Relaxed structures from a DFT study of B on Ga's site next to a vacancy of Ga in GaN (P63mc)

They can include metastable forms and reference structures, such as a clean host or a free molecule. Learned potentials proposed many of the starting structures, and made any amorphous part.

A periodic cell (BGa76N78, charge +1), relaxed in HSE06:
155
Lattice="11.1438 -2.7574 5.1846 -1.592 -8.2721 10.3692 6.3679 -5.5148 -10.3692" pbc="T T T"
N 7.955 -6.428 -8.43
Ga 6.368 -7.362 -7.767
N 12.52 -7.464 -5.899
N 4.801 -4.587 -5.881
N 6.366 -7.364 -5.82
N 9.535 -7.346 -5.825
Ga 6.363 -9.197 -5.17
Ga 9.558 -9.188 -5.184
Ga 4.78 -6.412 -5.206
Ga 7.941 -6.421 -5.202
Ga 11.101 -6.404 -5.144
N 3.184 -3.677 -3.252
N 6.35 -9.205 -3.198
N 9.548 -9.196 -3.227
N 12.74 -9.196 -3.218
N 15.942 -9.181 -3.239
N 4.775 -6.432 -3.24
N 7.948 -6.434 -3.241
N 11.131 -6.432 -3.217
N 6.367 -3.674 -3.237
Ga 15.894 -7.297 -2.712
Ga 7.957 -10.11 -2.606
Ga 11.148 -10.104 -2.591
Ga 14.341 -10.094 -2.591
Ga 6.359 -7.354 -2.594
Ga 9.543 -7.35 -2.597
Ga 12.777 -7.326 -2.624
Ga 4.77 -4.593 -2.605
Ga 7.952 -4.599 -2.593
Ga 4.779 -10.159 -2.545
N 5.622 -12.943 -0.689
N 7.959 -10.099 -0.642
N 11.142 -10.116 -0.634
N 14.335 -10.112 -0.637
N 3.215 -7.415 -0.631
N 6.351 -7.397 -0.631
N 12.728 -7.363 -0.64
N 9.542 -7.345 -0.643
N 4.767 -4.595 -0.643
N 7.955 -4.607 -0.635
N 11.137 -4.595 -0.629
N 3.146 -1.796 -0.645
N 4.785 -10.356 -0.528
Ga 14.336 -6.436 -0.051
Ga 11.189 -11.948 -0.006
Ga 14.355 -11.946 0.005
Ga 6.342 -9.238 0.025
Ga 9.582 -9.151 0.004
Ga 12.747 -9.187 -0.003
Ga 4.774 -6.44 0.006
Ga 7.945 -6.446 0.006
Ga 11.153 -6.439 -0.01
Ga 3.173 -3.673 -0.002
Ga 6.364 -3.687 -0.008
Ga 9.551 -3.682 0.007
Ga 1.506 -0.962 0.006
B 4.782 -11.817 0.102
Ga 8.226 -11.785 0.107
Ga 3.236 -9.262 0.054
N 4.786 -11.897 1.688
N 9.557 -14.706 1.944
N 11.14 -11.964 1.942
N 11.147 -6.458 1.945
N 6.376 -3.683 1.944
N 14.355 -11.969 1.97
N 7.963 -11.946 1.955
N 3.183 -9.188 1.976
N 6.374 -9.182 1.964
N 9.554 -9.202 1.953
N 12.744 -9.215 1.956
N 1.598 -6.438 1.955
N 4.774 -6.429 1.96
N 7.966 -6.425 1.962
N 3.184 -3.67 1.956
N 9.571 -3.661 1.975
Ga 6.314 -12.85 2.509
Ga 9.567 -12.89 2.613
Ga 12.748 -12.878 2.559
Ga 4.773 -10.119 2.557
Ga 7.956 -10.082 2.618
Ga 11.152 -10.119 2.597
Ga 14.342 -10.125 2.595
Ga 3.183 -7.354 2.606
Ga 9.555 -7.356 2.595
Ga 12.749 -7.369 2.578
Ga 6.369 -7.337 2.597
Ga 1.597 -4.604 2.603
Ga 4.78 -4.591 2.595
Ga 7.975 -4.579 2.593
Ga 11.148 -4.632 2.587
Ga 3.183 -1.833 2.592
Ga 6.384 -1.846 2.555
N 15.202 -15.697 4.507
N 6.346 -12.856 4.478
N 9.535 -12.863 4.549
N 12.729 -12.643 4.477
N 4.781 -10.114 4.515
N 11.14 -10.112 4.549
N 9.546 -7.369 4.546
N 12.758 -7.394 4.539
N 11.151 -4.706 4.534
N 1.587 -10.097 4.55
N 7.954 -10.11 4.551
N 3.184 -7.347 4.566
N 6.382 -7.328 4.551
N 1.595 -4.602 4.568
N 4.789 -4.593 4.552
N 8.024 -4.525 4.55
Ga 4.767 -11.946 5.172
Ga 7.928 -11.949 5.171
Ga 11.096 -11.94 5.226
Ga 3.181 -9.201 5.169
Ga 6.36 -9.179 5.176
Ga 9.546 -9.196 5.194
Ga 12.76 -9.23 5.185
Ga 11.159 -6.504 5.189
Ga 1.581 -6.443 5.198
Ga 4.778 -6.432 5.192
Ga 7.983 -6.408 5.183
Ga 6.4 -3.704 5.223
Ga 9.665 -3.684 5.207
N 7.946 -11.956 7.125
N 3.185 -9.196 7.137
N 6.363 -9.186 7.131
N 9.548 -9.193 7.144
N 7.963 -6.42 7.134
N 11.155 -6.443 7.14
N 12.724 -14.695 7.157
N 11.128 -11.946 7.152
N 1.553 -6.454 7.191
N 4.771 -6.434 7.151
Ga -0.086 -7.346 7.743
Ga 9.542 -12.867 7.787
Ga 12.725 -12.913 7.75
Ga 1.585 -10.112 7.756
Ga 4.778 -10.11 7.776
Ga 7.951 -10.117 7.761
Ga 11.149 -10.113 7.776
Ga 3.177 -7.362 7.754
Ga 6.377 -7.351 7.772
Ga 9.554 -7.347 7.765
N 4.774 -10.105 9.744
N 7.953 -10.122 9.718
N 11.146 -10.112 9.726
N 3.179 -7.362 9.721
N 6.386 -7.367 9.743
N 9.558 -7.343 9.71
Ga 9.55 -9.182 10.307
Ga 11.144 -11.951 10.364
Ga 3.169 -9.206 10.369
Ga 6.385 -9.209 10.382
N 9.555 -9.158 12.229
N 11.13 -11.943 12.334
N 6.419 -9.219 12.388
Ga 8.067 -10.095 12.967

A periodic cell (BGa76N78, charge +2, net moment 1 μB), relaxed in HSE06:
155
Lattice="11.1438 -2.7574 5.1846 -1.592 -8.2721 10.3692 6.3679 -5.5148 -10.3692" pbc="T T T"
N 7.96 -6.434 -8.422
Ga 6.38 -7.369 -7.775
N 12.52 -7.468 -5.897
N 4.797 -4.584 -5.884
N 6.364 -7.364 -5.825
N 9.536 -7.35 -5.827
Ga 6.363 -9.201 -5.172
Ga 4.78 -6.426 -5.203
Ga 7.942 -6.424 -5.201
Ga 11.09 -6.398 -5.157
N 6.353 -9.208 -3.21
N 9.552 -9.192 -3.234
N 12.736 -9.202 -3.223
N 15.931 -9.197 -3.232
N 4.775 -6.432 -3.245
N 7.948 -6.435 -3.241
N 11.131 -6.428 -3.22
N 3.187 -3.675 -3.249
N 6.366 -3.677 -3.239
N 14.326 -6.433 -2.997
Ga 16.005 -7.352 -2.682
Ga 7.961 -10.113 -2.593
Ga 11.134 -10.121 -2.589
Ga 14.334 -10.109 -2.582
Ga 6.358 -7.364 -2.597
Ga 9.532 -7.357 -2.591
Ga 12.685 -7.383 -2.58
Ga 4.771 -4.6 -2.599
Ga 7.953 -4.602 -2.591
Ga 4.787 -10.169 -2.547
N 6.186 -12.738 -0.554
N 7.972 -10.109 -0.643
N 11.143 -10.113 -0.639
N 14.331 -10.114 -0.634
N 3.216 -7.426 -0.635
N 6.352 -7.401 -0.638
N 9.549 -7.353 -0.639
N 12.73 -7.36 -0.63
N 4.768 -4.603 -0.644
N 7.957 -4.608 -0.636
N 11.141 -4.59 -0.621
N 3.158 -1.809 -0.643
N 4.806 -10.391 -0.55
Ga 11.122 -11.951 -0.012
Ga 14.34 -11.955 0.005
B 4.868 -11.942 0.008
Ga 7.92 -11.927 0.005
Ga 3.267 -9.288 0.029
Ga 6.362 -9.258 0.003
Ga 9.556 -9.189 0.001
Ga 12.738 -9.203 0.007
Ga 7.948 -6.452 0.002
Ga 4.781 -6.447 0.001
Ga 11.139 -6.431 0.006
Ga 14.337 -6.435 -0.024
Ga 3.179 -3.663 -0.002
Ga 6.364 -3.685 -0.008
Ga 9.546 -3.672 0.016
Ga 1.561 -0.869 0.002
N 4.804 -11.944 1.672
N 9.553 -14.703 1.941
N 11.139 -11.954 1.94
N 7.966 -11.943 1.95
N 6.377 -9.192 1.95
N 1.602 -6.444 1.948
N 6.373 -3.683 1.943
N 14.356 -11.974 1.967
N 3.194 -9.204 1.958
N 9.559 -9.189 1.954
N 12.746 -9.207 1.959
N 4.78 -6.435 1.951
N 7.965 -6.426 1.957
N 11.151 -6.434 1.956
N 3.187 -3.675 1.952
N 9.561 -3.651 1.982
Ga 6.354 -12.855 2.522
Ga 12.736 -12.871 2.543
Ga 4.792 -10.149 2.53
Ga 6.371 -1.842 2.544
Ga 9.548 -12.87 2.584
Ga 7.967 -10.107 2.591
Ga 11.146 -10.117 2.589
Ga 14.342 -10.133 2.591
Ga 3.194 -7.358 2.593
Ga 6.372 -7.355 2.59
Ga 9.555 -7.353 2.593
Ga 12.744 -7.364 2.586
Ga 1.597 -4.606 2.596
Ga 4.778 -4.598 2.589
Ga 7.969 -4.585 2.593
Ga 11.15 -4.599 2.597
Ga 3.184 -1.836 2.586
N 6.35 -12.859 4.495
N 9.538 -12.862 4.542
N 12.733 -12.651 4.474
N 4.784 -10.123 4.499
N 7.964 -10.104 4.542
N 11.145 -10.108 4.545
N 3.187 -7.357 4.546
N 12.754 -7.378 4.54
N 6.382 -7.338 4.544
N 9.559 -7.346 4.545
N 4.78 -4.602 4.546
N 11.164 -4.611 4.544
N 14.847 -15.6 4.57
N 1.586 -10.098 4.556
N 1.592 -4.602 4.552
N 8.005 -4.544 4.552
Ga 4.779 -11.943 5.178
Ga 7.936 -11.942 5.168
Ga 11.091 -11.932 5.21
Ga 3.198 -9.196 5.173
Ga 6.368 -9.184 5.168
Ga 9.552 -9.18 5.185
Ga 12.763 -9.223 5.181
Ga 1.59 -6.439 5.195
Ga 4.777 -6.44 5.188
Ga 7.979 -6.414 5.185
Ga 11.165 -6.448 5.183
Ga 3.183 -3.676 5.183
Ga 6.384 -3.722 5.212
Ga 9.617 -3.657 5.208
N 7.951 -11.954 7.127
N 11.129 -11.947 7.145
N 3.189 -9.197 7.129
N 6.363 -9.191 7.126
N 9.548 -9.191 7.135
N 4.771 -6.441 7.142
N 7.959 -6.427 7.136
N 11.153 -6.443 7.133
N 1.576 -6.442 7.155
Ga 9.538 -12.863 7.797
Ga 12.73 -12.813 7.792
Ga 1.588 -10.109 7.77
Ga 4.776 -10.113 7.778
Ga 7.951 -10.116 7.768
Ga 11.143 -10.102 7.776
Ga 3.172 -7.36 7.773
Ga 6.368 -7.357 7.779
Ga 9.552 -7.351 7.771
Ga -0.033 -7.325 7.819
N 4.774 -10.11 9.738
N 7.955 -10.116 9.724
N 11.148 -10.111 9.721
N 3.14 -7.35 9.726
N 6.362 -7.358 9.743
N 9.552 -7.353 9.718
Ga 9.556 -9.189 10.343
Ga 11.139 -11.932 10.39
Ga 3.171 -9.185 10.36
Ga 6.376 -9.198 10.374
N 11.142 -11.924 12.349
N 9.565 -9.19 12.275
N 6.396 -9.207 12.368
Ga 8.02 -10.079 12.986

A periodic cell (BGa76N78, charge +1, net moment 2 μB), relaxed in HSE06:
155
Lattice="11.1438 -2.7574 5.1846 -1.592 -8.2721 10.3692 6.3679 -5.5148 -10.3692" pbc="T T T"
N 7.953 -6.439 -8.42
Ga 6.37 -7.368 -7.775
N 4.792 -4.587 -5.879
N 6.374 -7.364 -5.817
N 9.57 -7.347 -5.833
N 12.787 -7.349 -5.822
Ga 6.355 -9.202 -5.183
Ga 4.777 -6.424 -5.216
Ga 7.971 -6.425 -5.218
Ga 11.171 -6.435 -5.192
N 4.77 -6.425 -3.257
N 7.967 -6.429 -3.259
N 6.342 -9.206 -3.186
N 9.552 -9.186 -3.245
N 12.736 -9.194 -3.232
N 15.924 -9.205 -3.23
N 11.151 -6.433 -3.236
N 3.185 -3.671 -3.246
N 6.366 -3.676 -3.243
Ga 15.939 -7.351 -2.665
Ga 6.367 -7.346 -2.657
Ga 4.773 -10.178 -2.575
Ga 7.96 -10.11 -2.644
Ga 11.142 -10.108 -2.598
Ga 14.326 -10.115 -2.594
Ga 12.742 -7.355 -2.6
Ga 9.556 -7.347 -2.61
Ga 4.772 -4.589 -2.603
Ga 7.959 -4.593 -2.602
N 8.153 -10.215 -0.713
N 6.376 -7.089 -0.726
N 6.111 -12.752 -0.553
N 4.542 -10.57 -0.617
N 11.15 -10.109 -0.641
N 14.331 -10.119 -0.639
N 3.214 -7.414 -0.64
N 12.745 -7.356 -0.644
N 9.564 -7.342 -0.647
N 4.758 -4.575 -0.644
N 7.965 -4.575 -0.642
N 11.144 -4.587 -0.637
N 3.145 -1.796 -0.642
B 4.736 -12.031 0.003
Ga 7.838 -11.972 0.021
Ga 11.108 -11.951 -0.008
Ga 14.321 -11.958 0.005
Ga 9.597 -9.154 0.02
Ga 12.749 -9.194 -0.003
Ga 4.726 -6.408 0.019
Ga 8.02 -6.4 0.022
Ga 11.164 -6.424 -0.005
Ga 14.34 -6.434 -0.021
Ga 6.362 -3.668 -0.003
Ga 3.162 -3.648 -0.003
Ga 1.535 -0.878 0.001
N 4.767 -11.975 1.667
N 9.558 -14.711 1.949
N 11.137 -11.953 1.946
N 3.177 -9.198 1.949
N 1.6 -6.442 1.949
N 11.15 -6.437 1.949
N 7.947 -11.954 1.951
N 14.345 -11.971 1.975
N 9.566 -9.185 1.956
N 12.749 -9.201 1.954
N 4.768 -6.427 1.955
N 7.974 -6.422 1.96
N 3.177 -3.673 1.952
N 6.369 -3.677 1.95
N 9.56 -3.658 1.97
N 6.371 -9.19 2.176
Ga 6.327 -12.861 2.524
Ga 4.735 -10.185 2.499
Ga 9.548 -12.877 2.583
Ga 12.73 -12.873 2.586
Ga 8.012 -10.136 2.596
Ga 11.16 -10.118 2.591
Ga 14.343 -10.125 2.583
Ga 3.184 -7.36 2.599
Ga 12.745 -7.357 2.584
Ga 6.37 -7.292 2.598
Ga 9.564 -7.348 2.605
Ga 1.591 -4.604 2.595
Ga 4.773 -4.58 2.591
Ga 7.969 -4.573 2.598
Ga 11.147 -4.6 2.591
Ga 3.184 -1.833 2.583
Ga 6.379 -1.838 2.592
N 6.35 -12.86 4.49
N 9.548 -12.872 4.534
N 12.723 -12.875 4.538
N 1.587 -10.106 4.543
N 4.776 -10.131 4.481
N 7.97 -10.113 4.543
N 11.151 -10.116 4.543
N 3.184 -7.353 4.549
N 12.745 -7.371 4.541
N 6.373 -7.334 4.548
N 4.785 -4.59 4.544
N 7.989 -4.563 4.55
N 11.143 -4.613 4.542
N 14.535 -15.536 4.63
N 9.554 -7.353 4.551
N 1.589 -4.6 4.559
Ga 12.801 -14.702 5.185
Ga 4.777 -11.952 5.172
Ga 7.95 -11.96 5.162
Ga 11.135 -11.955 5.179
Ga 14.318 -12.01 5.203
Ga 3.19 -9.199 5.164
Ga 6.363 -9.193 5.154
Ga 9.56 -9.191 5.186
Ga 12.748 -9.214 5.18
Ga 1.581 -6.447 5.188
Ga 4.771 -6.427 5.19
Ga 7.973 -6.417 5.188
Ga 11.153 -6.447 5.186
Ga 3.19 -3.67 5.171
Ga 6.38 -3.671 5.186
Ga 9.595 -3.656 5.193
N 12.74 -14.706 7.131
N 7.954 -11.954 7.118
N 11.139 -11.952 7.131
N 3.184 -9.193 7.123
N 6.358 -9.192 7.113
N 9.55 -9.195 7.135
N 4.76 -6.435 7.145
N 7.953 -6.437 7.138
N 11.145 -6.445 7.139
N 1.557 -6.447 7.151
Ga 9.547 -12.865 7.772
Ga 12.72 -12.872 7.777
Ga 1.586 -10.102 7.768
Ga 4.773 -10.107 7.77
Ga 7.95 -10.113 7.755
Ga 11.145 -10.115 7.766
Ga 3.162 -7.356 7.773
Ga 6.358 -7.357 7.773
Ga 9.547 -7.356 7.771
Ga -0.055 -7.336 7.819
N 4.765 -10.1 9.728
N 7.949 -10.106 9.71
N 11.143 -10.113 9.716
N 6.347 -7.354 9.735
N 9.545 -7.353 9.727
N 3.11 -7.342 9.732
Ga 9.547 -9.198 10.336
Ga 7.967 -11.927 10.376
Ga 11.143 -11.938 10.378
Ga 3.166 -9.187 10.366
Ga 6.367 -9.194 10.376
N 11.137 -11.929 12.341
N 6.39 -9.203 12.341
N 9.548 -9.205 12.272
Ga 8.002 -10.094 13

A periodic cell (BGa76N78, charge -1, net moment 2 μB), relaxed in HSE06:
155
Lattice="11.1438 -2.7574 5.1846 -1.592 -8.2721 10.3692 6.3679 -5.5148 -10.3692" pbc="T T T"
N 7.956 -6.436 -8.42
Ga 6.374 -7.363 -7.777
N 4.793 -4.591 -5.875
N 6.378 -7.365 -5.822
N 9.57 -7.347 -5.835
N 12.788 -7.349 -5.82
Ga 6.362 -9.205 -5.175
Ga 9.553 -9.186 -5.188
Ga 4.783 -6.427 -5.213
Ga 7.972 -6.42 -5.219
Ga 11.17 -6.433 -5.192
N 9.553 -9.183 -3.251
N 4.775 -6.43 -3.255
N 7.968 -6.433 -3.262
N 6.348 -9.211 -3.209
N 12.737 -9.195 -3.228
N 15.925 -9.201 -3.227
N 11.154 -6.434 -3.235
N 3.189 -3.673 -3.241
N 6.368 -3.683 -3.235
Ga 15.956 -7.336 -2.666
Ga 4.794 -10.175 -2.565
Ga 11.13 -10.105 -2.58
Ga 14.328 -10.113 -2.59
Ga 6.374 -7.367 -2.647
Ga 9.555 -7.356 -2.601
Ga 12.744 -7.357 -2.596
Ga 4.777 -4.598 -2.596
Ga 7.962 -4.602 -2.596
Ga 7.968 -10.113 -2.543
N 8.044 -10.139 -0.691
N 6.375 -7.089 -0.733
N 6.112 -12.751 -0.553
N 4.543 -10.572 -0.623
N 11.165 -10.103 -0.633
N 14.338 -10.12 -0.635
N 3.217 -7.419 -0.637
N 12.75 -7.356 -0.64
N 9.569 -7.348 -0.646
N 4.757 -4.583 -0.638
N 7.97 -4.586 -0.636
N 11.146 -4.591 -0.633
N 3.146 -1.801 -0.637
B 4.746 -12.028 0.004
Ga 14.323 -11.961 0.006
Ga 7.843 -11.853 -0.005
Ga 11.096 -11.945 -0.017
Ga 3.196 -9.26 0.03
Ga 9.506 -9.211 -0.012
Ga 12.741 -9.2 0.001
Ga 4.74 -6.427 0.033
Ga 8.013 -6.43 0.028
Ga 11.155 -6.44 -0.004
Ga 14.344 -6.435 -0.019
Ga 3.166 -3.651 0
Ga 6.366 -3.677 -0.003
Ga 1.544 -0.858 0.001
N 4.765 -11.971 1.665
N 11.142 -11.955 1.945
N 7.949 -11.944 1.946
N 1.6 -6.443 1.948
N 9.561 -14.71 1.954
N 14.35 -11.975 1.975
N 3.176 -9.199 1.957
N 9.563 -9.189 1.953
N 12.752 -9.204 1.961
N 4.768 -6.423 1.963
N 7.97 -6.423 1.965
N 11.153 -6.437 1.953
N 3.181 -3.672 1.953
N 6.371 -3.676 1.954
N 9.559 -3.66 1.972
N 6.357 -9.171 2.058
Ga 6.337 -12.842 2.506
Ga 4.82 -10.125 2.477
Ga 7.918 -10.077 2.538
Ga 9.533 -12.858 2.571
Ga 12.732 -12.87 2.588
Ga 11.138 -10.113 2.58
Ga 14.346 -10.13 2.586
Ga 3.192 -7.364 2.6
Ga 6.366 -7.386 2.576
Ga 9.554 -7.364 2.592
Ga 12.745 -7.362 2.585
Ga 1.595 -4.605 2.594
Ga 4.778 -4.591 2.595
Ga 7.966 -4.59 2.598
Ga 11.146 -4.602 2.594
Ga 3.186 -1.829 2.582
Ga 6.379 -1.837 2.593
N 6.35 -12.859 4.487
N 9.551 -12.873 4.533
N 12.729 -12.875 4.541
N 1.584 -10.107 4.549
N 4.758 -10.138 4.502
N 7.976 -10.116 4.541
N 11.154 -10.117 4.542
N 9.556 -7.352 4.549
N 12.747 -7.374 4.543
N 1.591 -4.601 4.55
N 4.783 -4.585 4.546
N 11.148 -4.612 4.545
N 14.53 -15.541 4.629
N 3.183 -7.352 4.552
N 6.371 -7.317 4.562
N 7.99 -4.56 4.553
Ga 7.951 -11.947 5.149
Ga 6.361 -9.192 5.112
Ga 12.805 -14.701 5.188
Ga 11.138 -11.956 5.176
Ga 4.778 -11.944 5.172
Ga 3.196 -9.202 5.17
Ga 9.55 -9.2 5.173
Ga 12.752 -9.221 5.178
Ga 1.584 -6.443 5.2
Ga 4.776 -6.428 5.194
Ga 7.965 -6.421 5.184
Ga 11.151 -6.448 5.182
Ga 6.379 -3.673 5.19
Ga 9.597 -3.654 5.195
N 12.741 -14.706 7.135
N 7.955 -11.959 7.119
N 11.141 -11.955 7.132
N 3.181 -9.191 7.132
N 6.358 -9.192 7.106
N 9.553 -9.195 7.133
N 1.554 -6.449 7.146
N 7.957 -6.434 7.142
N 11.147 -6.444 7.137
N 4.756 -6.432 7.151
Ga 7.946 -10.113 7.745
Ga 9.548 -12.867 7.773
Ga 12.734 -12.87 7.78
Ga 1.589 -10.101 7.773
Ga 4.776 -10.107 7.766
Ga 11.146 -10.115 7.765
Ga 6.355 -7.359 7.767
Ga 9.548 -7.357 7.769
Ga -0.048 -7.328 7.829
Ga 3.153 -7.348 7.793
N 4.768 -10.111 9.73
N 7.951 -10.11 9.708
N 11.144 -10.114 9.714
N 3.116 -7.36 9.742
N 6.351 -7.356 9.735
N 9.548 -7.356 9.722
Ga 9.548 -9.2 10.337
Ga 7.965 -11.934 10.376
Ga 11.143 -11.939 10.381
Ga 3.169 -9.18 10.366
Ga 6.366 -9.195 10.373
N 11.137 -11.931 12.345
N 6.392 -9.204 12.342
N 9.548 -9.206 12.271
Ga 8.005 -10.094 13.003

A periodic cell (BGa76N78, charge -2, net moment 1 μB), relaxed in HSE06:
155
Lattice="11.1438 -2.7574 5.1846 -1.592 -8.2721 10.3692 6.3679 -5.5148 -10.3692" pbc="T T T"
N 7.954 -6.436 -8.42
Ga 6.373 -7.363 -7.777
N 4.791 -4.592 -5.876
N 6.378 -7.362 -5.829
N 9.57 -7.345 -5.835
N 12.79 -7.348 -5.819
Ga 6.365 -9.195 -5.16
Ga 9.554 -9.185 -5.187
Ga 4.786 -6.429 -5.202
Ga 7.968 -6.422 -5.205
Ga 11.169 -6.434 -5.189
N 9.554 -9.182 -3.253
N 4.768 -6.427 -3.263
N 7.971 -6.432 -3.266
N 6.351 -9.201 -3.212
N 12.736 -9.194 -3.23
N 15.923 -9.201 -3.231
N 11.155 -6.434 -3.234
N 3.188 -3.67 -3.241
N 6.368 -3.686 -3.231
Ga 15.955 -7.338 -2.664
Ga 4.809 -10.161 -2.56
Ga 11.126 -10.103 -2.577
Ga 14.326 -10.113 -2.59
Ga 9.546 -7.353 -2.596
Ga 12.742 -7.356 -2.593
Ga 4.776 -4.606 -2.581
Ga 7.959 -4.613 -2.579
Ga 7.959 -10.103 -2.538
Ga 6.37 -7.349 -2.546
N 8.077 -10.177 -0.695
N 6.359 -7.179 -0.702
N 6.111 -12.752 -0.552
N 4.543 -10.573 -0.622
N 11.17 -10.102 -0.631
N 14.339 -10.118 -0.638
N 3.213 -7.408 -0.637
N 12.747 -7.352 -0.638
N 9.561 -7.346 -0.645
N 4.737 -4.555 -0.633
N 7.985 -4.569 -0.629
N 11.149 -4.588 -0.631
N 3.139 -1.792 -0.635
B 4.746 -12.026 0.005
Ga 14.326 -11.957 0.008
Ga 7.854 -11.867 -0.001
Ga 11.097 -11.943 -0.017
Ga 3.21 -9.244 0.025
Ga 9.498 -9.205 -0.014
Ga 12.743 -9.198 0.002
Ga 7.924 -6.467 -0.014
Ga 4.815 -6.45 -0.008
Ga 11.138 -6.44 -0.006
Ga 14.342 -6.435 -0.016
Ga 6.366 -3.691 -0.013
Ga 3.164 -3.648 0
Ga 1.541 -0.856 0.001
N 4.764 -11.975 1.667
N 11.144 -11.955 1.948
N 1.6 -6.44 1.949
N 9.563 -14.713 1.956
N 7.953 -11.954 1.951
N 14.352 -11.973 1.976
N 3.178 -9.199 1.956
N 9.564 -9.191 1.954
N 12.751 -9.202 1.96
N 4.768 -6.422 1.955
N 7.967 -6.424 1.957
N 11.15 -6.436 1.953
N 3.176 -3.669 1.956
N 6.371 -3.675 1.951
N 9.561 -3.655 1.975
N 6.361 -9.194 2.119
Ga 6.337 -12.843 2.511
Ga 4.816 -10.131 2.487
Ga 7.927 -10.087 2.548
Ga 9.538 -12.863 2.574
Ga 12.737 -12.867 2.59
Ga 11.14 -10.11 2.581
Ga 14.352 -10.123 2.591
Ga 3.202 -7.358 2.591
Ga 6.365 -7.391 2.55
Ga 9.543 -7.36 2.58
Ga 12.744 -7.359 2.584
Ga 1.594 -4.603 2.595
Ga 4.777 -4.598 2.584
Ga 7.965 -4.598 2.585
Ga 11.144 -4.601 2.592
Ga 3.185 -1.83 2.585
Ga 6.381 -1.842 2.591
N 6.35 -12.859 4.489
N 9.555 -12.874 4.536
N 12.735 -12.871 4.544
N 1.584 -10.105 4.549
N 4.75 -10.144 4.513
N 11.157 -10.114 4.544
N 3.183 -7.352 4.55
N 9.553 -7.353 4.545
N 12.74 -7.368 4.543
N 1.59 -4.598 4.549
N 4.782 -4.583 4.543
N 7.989 -4.56 4.549
N 11.146 -4.61 4.545
N 14.529 -15.54 4.63
N 7.985 -10.123 4.554
N 6.369 -7.316 4.559
Ga 6.361 -9.193 5.095
Ga 12.806 -14.697 5.188
Ga 7.951 -11.951 5.159
Ga 11.142 -11.952 5.177
Ga 4.775 -11.949 5.182
Ga 3.195 -9.2 5.173
Ga 9.553 -9.198 5.175
Ga 12.764 -9.217 5.176
Ga 1.586 -6.44 5.2
Ga 4.778 -6.427 5.19
Ga 7.961 -6.422 5.178
Ga 11.147 -6.448 5.179
Ga 6.378 -3.674 5.186
Ga 9.593 -3.654 5.191
N 12.741 -14.705 7.136
N 7.955 -11.96 7.124
N 11.142 -11.953 7.134
N 3.181 -9.19 7.135
N 6.358 -9.192 7.101
N 9.554 -9.192 7.136
N 1.555 -6.449 7.145
N 7.956 -6.434 7.139
N 11.145 -6.442 7.134
N 4.755 -6.43 7.151
Ga 7.945 -10.113 7.746
Ga 9.546 -12.867 7.777
Ga 12.736 -12.867 7.78
Ga 1.588 -10.101 7.776
Ga 4.777 -10.11 7.766
Ga 11.148 -10.113 7.766
Ga 6.354 -7.36 7.765
Ga 9.548 -7.354 7.771
Ga -0.047 -7.324 7.829
Ga 3.152 -7.345 7.796
N 4.773 -10.11 9.73
N 7.958 -10.101 9.709
N 11.146 -10.112 9.716
N 3.126 -7.372 9.745
N 6.354 -7.354 9.734
N 9.552 -7.349 9.723
Ga 9.551 -9.192 10.34
Ga 7.961 -11.933 10.375
Ga 11.143 -11.938 10.382
Ga 3.174 -9.189 10.366
Ga 6.368 -9.195 10.371
N 11.136 -11.928 12.346
N 6.393 -9.201 12.343
N 9.55 -9.199 12.274
Ga 8.007 -10.091 13.002
